Relaxed structures: C2/c Al2Ge2O7(11-1) on I-42d CuGaS2(103)

1 cell of Al2Ge2O7(11-1) on 1 of CuGaS2(103), with [1-10] along [010]; the film is strained by +1.4% and +0.0% in the plane and −0.5% along its normal. The learned potential PET-MAD placed the film on the substrate, for up to three pairs of terminations. DFT then relaxed up to 6 Å on each side of the interface, with the rest of the substrate held and the rest of the film rigid, and the same atoms of each slab alone.

The interface (16 Al, 16 Cu, 16 Ga, 16 Ge, 56 O and 32 S atoms), relaxed in r2SCAN+rVV10:
152
Lattice="5.3055 0 0 -2.6528 9.5236 0 0 0 56" pbc="T T F"
S -1.63 8.848 6.6
Cu 2.532 0.661 7.227
S -1.418 5.256 7.218
Cu -0.427 7.234 7.621
Ga -0.41 3.707 8.304
S 4.034 1.616 8.387
Ga 2.722 9.225 8.577
S 1.332 7.414 9.008
Cu 2.847 5.596 9.213
S 1.325 3.845 9.745
Cu 2.58 1.969 10.145
S 1.306 0.111 10.493
Ga 0.02 7.828 10.83
S -1.345 6.007 11.193
Ga 0.003 4.203 11.598
S 3.979 2.358 11.94
Cu 0 0.533 12.306
S 1.329 8.23 12.67
Cu 2.653 6.403 13.035
S 1.326 4.579 13.4
Ga 2.653 2.75 13.763
S 1.324 0.923 14.127
Ga 0 8.62 14.492
S -1.326 6.791 14.855
Cu 0 4.967 15.22
S 3.982 3.14 15.585
Cu 0 1.313 15.949
S 1.326 9.012 16.314
Ga 2.653 7.183 16.677
S 1.324 5.357 17.042
Ga 2.653 3.53 17.406
S 1.326 1.701 17.769
Cu 0 9.4 18.134
S -1.324 7.573 18.499
Cu 0 5.747 18.863
S 3.979 3.922 19.229
Ga 0 2.093 19.592
S 3.977 0.267 19.956
Ga 2.653 7.963 20.32
S 1.326 6.135 20.683
Cu 2.653 4.31 21.049
S 1.329 2.483 21.413
Cu 2.653 0.657 21.777
S -1.326 8.356 22.143
Ga 0 6.527 22.506
S 3.977 4.7 22.87
Ga 0 2.873 23.234
S 3.979 1.045 23.597
Cu 2.604 8.715 23.919
S 1.332 6.887 24.364
Cu 2.706 5.084 24.748
S 1.318 3.287 25.06
Ga 2.631 1.452 25.388
S -1.322 9.104 25.688
Ga -0.022 7.306 26.169
S -1.308 5.489 26.613
Cu 0.128 3.704 27
S 4.047 1.836 27.112
Cu 2.481 9.374 27.34
S 1.188 7.672 28.117
Ga 2.755 5.99 28.491
S 1.627 3.961 28.73
Ga 2.632 1.817 28.875
S 0.991 0.377 29.188
O -1.496 6.937 29.84
O 3.58 0.58 30.121
Al -0.14 8.543 30.091
O -0.414 2.974 30.424
Al 0.497 4.338 31.047
O 1.69 5.633 30.964
Ge 4.349 1.61 31.342
Ge 3.179 6.376 31.419
O 0.048 8.042 31.759
O -0.862 5.279 31.904
O 2.818 2.182 32.027
O 0.086 0.868 32.472
O 2.702 7.419 32.74
O 0.757 3.77 32.791
Ge 1.007 7.705 33.158
Ge 2.223 3.011 33.416
Al -0.467 4.81 33.656
O 3.246 4.213 34.058
O 0.248 6.427 34.141
Al 0.146 0.647 34.195
O 1.221 9.064 34.279
O 1.68 1.763 34.54
O -1.402 9.015 35.093
O 4.341 1.724 35.163
Al 2.806 0.581 35.338
O 0.225 4.333 35.348
O 2.418 6.616 35.674
Al 0.838 5.934 35.925
Ge -0.536 3.034 36.285
Ge -1.821 7.793 36.297
O 3.225 3.629 36.844
O -0.328 7.005 36.847
O 2.929 0.347 37.056
O 0.51 2.401 37.478
O 1.114 5.266 37.687
O 2.868 8.644 37.691
Ge 2.607 4.479 38.238
Ge 1.322 9.234 38.249
Al -0.053 6.335 38.61
O 3.671 5.658 38.862
Al 0.602 2.156 39.197
O 0.568 7.95 39.21
O 4.384 1.011 39.379
O 2.146 3.263 39.444
O 1.718 0.997 40.074
O -0.52 3.248 40.138
Al 3.261 2.102 40.321
O 0.644 5.831 40.307
O 2.844 8.129 40.657
Al 1.264 7.447 40.908
Ge -0.11 4.547 41.269
Ge -1.395 9.306 41.281
O 3.651 5.141 41.828
O 0.098 8.517 41.83
O 3.355 1.859 42.039
O 0.936 3.913 42.462
O 0.641 0.632 42.675
O 1.54 6.779 42.671
Ge 4.401 1.223 43.232
Ge 3.033 5.991 43.221
Al 0.373 7.847 43.593
O -1.209 7.17 43.845
Al 1.028 3.668 44.18
O 0.993 9.462 44.193
O -0.499 2.512 44.39
O 2.577 4.751 44.417
O 2.132 2.542 45.141
O -0.152 4.772 45.058
O 1.044 7.362 45.294
Al 3.694 3.609 45.386
O 0.648 0.027 45.518
Al 1.727 8.926 45.885
Ge 1.653 1.216 46.2
Ge 0.238 6.068 46.176
O 3.139 0.413 46.743
O -1.215 6.667 46.903
O 3.947 3.439 47.142
O 1.439 5.383 47.166
O 1.078 1.876 47.689
O 2.086 8.418 47.771
Ge -0.347 2.676 48.364
Ge -1.829 7.443 48.362
Al 0.76 9.484 48.478
Al 1.661 5.011 48.794
O -0.567 8.458 49.012
O 4.05 1.425 49.185
O 0.484 3.891 49.36
O 2.798 6.179 49.395

The strained slab of C2/c Al2Ge2O7(11-1) alone (16 Al, 16 Ge and 56 O atoms), relaxed in r2SCAN+rVV10:
88
Lattice="5.3055 0 0 -2.6528 9.5236 0 0 0 33.6" pbc="T T F"
O 3.4 0.398 7.203
O -1.563 7.624 7.17
O -0.168 2.862 7.383
O 1.799 5.351 7.566
Al -0.426 8.796 7.759
Al 0.47 4.323 8.093
Ge 4.232 1.609 8.201
Ge 3.062 6.367 8.205
O -0.854 5.392 8.802
O 2.806 2.411 8.877
O -0.056 0.85 9.42
O -0.198 8.435 9.389
O 2.457 7.142 9.67
O 0.746 3.874 9.828
Ge 2.235 3.07 10.367
Ge 0.997 7.739 10.382
Al -0.499 4.887 10.675
O 3.238 4.258 11.051
Al 0.194 0.674 11.172
O 0.181 6.452 11.265
O 1.754 1.742 11.426
O 1.386 9.037 11.5
O -1.342 9.053 12.134
O 4.386 1.774 12.167
Al 2.863 0.611 12.373
O 0.23 4.356 12.382
O 2.432 6.648 12.713
Al 0.851 5.966 12.964
Ge -0.523 3.066 13.324
Ge -1.808 7.825 13.336
O 3.238 3.66 13.883
O -0.315 7.036 13.885
O 2.942 0.378 14.094
O 0.523 2.432 14.517
O 1.127 5.298 14.726
O 2.881 8.675 14.73
Ge 2.62 4.51 15.276
Ge 1.335 9.266 15.287
Al -0.04 6.366 15.649
O 3.684 5.689 15.9
Al 0.615 2.188 16.235
O 0.581 7.981 16.248
O 4.397 1.042 16.418
O 2.159 3.294 16.483
O 1.731 1.028 17.112
O -0.507 3.28 17.176
O 0.657 5.862 17.346
Al 3.275 2.133 17.36
O 2.857 8.16 17.696
Al 1.277 7.478 17.947
Ge -0.097 4.578 18.308
Ge -1.382 9.337 18.32
O 3.664 5.173 18.866
O 0.111 8.549 18.869
O 3.368 1.89 19.078
O 0.949 3.945 19.5
O 0.654 0.664 19.714
O 1.553 6.81 19.709
Ge 4.414 1.254 20.271
Ge 3.046 6.022 20.26
Al 0.386 7.879 20.632
O -1.196 7.201 20.884
Al 1.041 3.7 21.219
O 1.007 9.493 21.232
O -0.485 2.544 21.429
O 2.59 4.783 21.456
O -0.138 4.803 22.096
O 2.145 2.574 22.179
O 1.057 7.393 22.333
Al 3.707 3.64 22.424
O 0.661 0.059 22.557
Al 1.74 8.957 22.924
Ge 1.666 1.247 23.239
Ge 0.252 6.099 23.215
O 3.152 0.445 23.782
O -1.202 6.698 23.942
O 3.96 3.47 24.181
O 1.453 5.415 24.205
O 1.091 1.907 24.728
O 2.099 8.45 24.809
Ge -0.334 2.707 25.403
Ge -1.815 7.474 25.401
Al 0.773 9.515 25.517
Al 1.674 5.043 25.833
O -0.554 8.489 26.05
O 4.063 1.457 26.224
O 0.497 3.923 26.398
O 2.811 6.211 26.434

The interface (16 Al, 16 Cu, 16 Ga, 16 Ge, 56 O and 32 S atoms), relaxed in r2SCAN+rVV10:
152
Lattice="5.3055 0 0 -2.6528 9.5236 0 0 0 57.6" pbc="T T F"
S 3.842 0.803 7.078
S 1.322 6.67 7.897
Ga 2.185 8.774 8.093
S 1.344 3.039 8.803
Cu 2.83 1.152 9.044
Ga 2.302 5.022 8.999
S -1.349 8.917 9.529
Cu 0.097 7.101 9.803
S -1.229 5.278 10.323
Ga 0.002 3.321 10.603
S 3.947 1.549 11.011
Ga 2.679 9.28 11.381
S 1.323 7.458 11.723
Cu 2.633 5.607 12.076
S 1.314 3.783 12.46
Cu 2.653 1.97 12.835
S 1.326 0.145 13.2
Ga 0 7.84 13.563
S -1.329 6.013 13.928
Ga 0 4.187 14.292
S 3.979 2.358 14.655
Cu 0 0.533 15.02
S 1.329 8.23 15.385
Cu 2.653 6.403 15.749
S 1.326 4.579 16.115
Ga 2.653 2.75 16.477
S 1.324 0.923 16.842
Ga 0 8.62 17.206
S -1.326 6.791 17.569
Cu 0 4.967 17.935
S 3.982 3.14 18.299
Cu 0 1.313 18.663
S 1.326 9.012 19.029
Ga 2.653 7.183 19.392
S 1.324 5.357 19.756
Ga 2.653 3.53 20.12
S 1.326 1.701 20.483
Cu 0 9.4 20.849
S -1.324 7.573 21.213
Cu 0 5.747 21.577
S 3.979 3.922 21.943
Ga 0 2.093 22.306
S 3.977 0.267 22.67
Ga 2.653 7.963 23.035
S 1.326 6.135 23.397
Cu 2.653 4.31 23.763
S 1.329 2.483 24.127
Cu 2.653 0.657 24.492
S -1.317 8.343 24.867
Ga 0.047 6.54 25.281
S -1.303 4.709 25.549
Ga -0.026 2.85 25.918
S 3.993 1.001 26.282
Cu 2.667 8.716 26.692
S 1.336 6.938 27.185
Cu 2.613 5.082 27.296
S 1.389 3.226 27.657
Ga 2.673 1.388 28.119
S -1.264 9.051 28.502
Cu -0.21 3.569 29.085
S -1.388 5.427 29.128
Ga -0.067 7.189 29.076
Cu 5.061 0.122 29.707
S 3.83 1.985 29.908
O -0.047 6.925 31.069
O 2.479 4.59 31.445
Al -1.302 5.479 31.424
O 1.639 9.157 31.549
O 0.814 2.225 31.807
Al 4.693 1.28 32.172
Ge 0.663 7.951 32.37
Ge 2.039 3.262 32.458
O 3.427 2.265 32.996
O -0.719 5.163 33.003
O -0.812 8.698 32.972
O 1.633 7.179 33.564
O 5.009 0.708 33.91
O 1.578 3.893 34.04
Ge 0.028 4.572 34.42
Ge -1.46 9.426 34.421
Al 3.77 1.748 34.782
O 2.224 1.042 35.142
O -0.882 3.355 35.336
Al 1.776 7.069 35.313
O 0.259 5.93 35.524
O -1.959 8.135 35.523
O 2.882 5.925 36.233
O 0.672 8.153 36.294
O 4.468 1.242 36.486
Al -0.865 7.006 36.468
O 1.356 3.529 36.813
Al -0.225 2.848 37.064
Ge 2.422 4.707 37.436
Ge 1.054 9.471 37.424
O 2.162 0.542 37.983
O 3.915 3.918 37.985
O -0.786 6.783 38.194
O 2.1 8.838 38.617
O 0.051 2.179 38.826
O 1.805 5.557 38.83
Ge 1.544 1.392 39.377
Ge 0.259 6.148 39.388
Al 4.19 3.248 39.749
O 2.608 2.571 40
O -0.495 4.863 40.349
Al 2.192 8.593 40.336
O 0.668 7.447 40.518
O 1.083 0.176 40.583
O -1.998 7.433 41.212
O 3.723 0.162 41.277
O -0.419 2.744 41.446
Al -0.454 8.539 41.46
O 1.781 5.042 41.796
Al 0.201 4.36 42.047
Ge 4.133 1.46 42.408
Ge 2.847 6.219 42.42
O 2.588 2.054 42.966
O -0.965 5.43 42.969
O -0.36 8.296 43.178
O -0.127 0.826 43.601
O 0.477 3.692 43.81
O 2.231 7.069 43.814
Ge 1.97 2.904 44.36
Ge 0.685 7.66 44.371
Al -0.69 4.761 44.732
O 3.034 4.083 44.984
Al -0.035 0.582 45.319
O -0.069 6.375 45.332
O 1.091 8.949 45.529
O 1.515 1.664 45.556
O 4.091 1.685 46.197
O -1.584 8.979 46.279
O -0.019 4.275 46.433
Al 2.631 0.522 46.524
O 2.238 6.464 46.657
Al 0.664 5.839 47.024
Ge -0.824 2.981 47.315
Ge -2.062 7.653 47.339
O -0.576 6.85 47.882
O 3.028 3.58 48.042
O 2.884 0.352 48.281
O 0.377 2.296 48.305
O 2.668 8.313 48.828
O 1.024 5.332 48.909
Ge 2.414 4.356 49.501
Ge 1.243 9.113 49.503
Al -0.303 6.397 49.617
Al 0.598 1.924 49.933
O 3.675 5.371 50.151
O 0.335 7.862 50.324
O 4.727 0.805 50.498
O 1.736 3.092 50.534
